Relaxed crystal structures

La3IrSn (Pnma), relaxed in r2SCAN:
{"group": "Pnma", "cell": {"a": 8.101, "b": 11.015, "c": 7.447}, "sites": [["Sn", "4c", 0.0789, 0.25, 0.9689], ["Ir", "4b", 0, 0, 0.5], ["La", "4c", 0.4754, 0.25, 0.0924], ["La", "8d", 0.3119, 0.045, 0.6847]]}

LaNiCuSn2 (P4/nmm), relaxed in r2SCAN:
{"group": "P4/nmm", "origin": 2, "cell": {"a": 4.467, "c": 10.42}, "sites": [["La", "2c", 0.25, 0.25, 0.2453], ["Ni", "2c", 0.25, 0.25, 0.6229], ["Cu", "2a", 0.75, 0.25, 0], ["Sn", "2b", 0.75, 0.25, 0.5], ["Sn", "2c", 0.25, 0.25, 0.8655]]}

La3RhSn (Pnma), relaxed in r2SCAN:
{"group": "Pnma", "cell": {"a": 8.227, "b": 10.956, "c": 7.277}, "sites": [["Sn", "4c", 0.0882, 0.25, 0.9616], ["Rh", "4b", 0, 0, 0.5], ["La", "4c", 0.477, 0.25, 0.0905], ["La", "8d", 0.3199, 0.0434, 0.683]]}
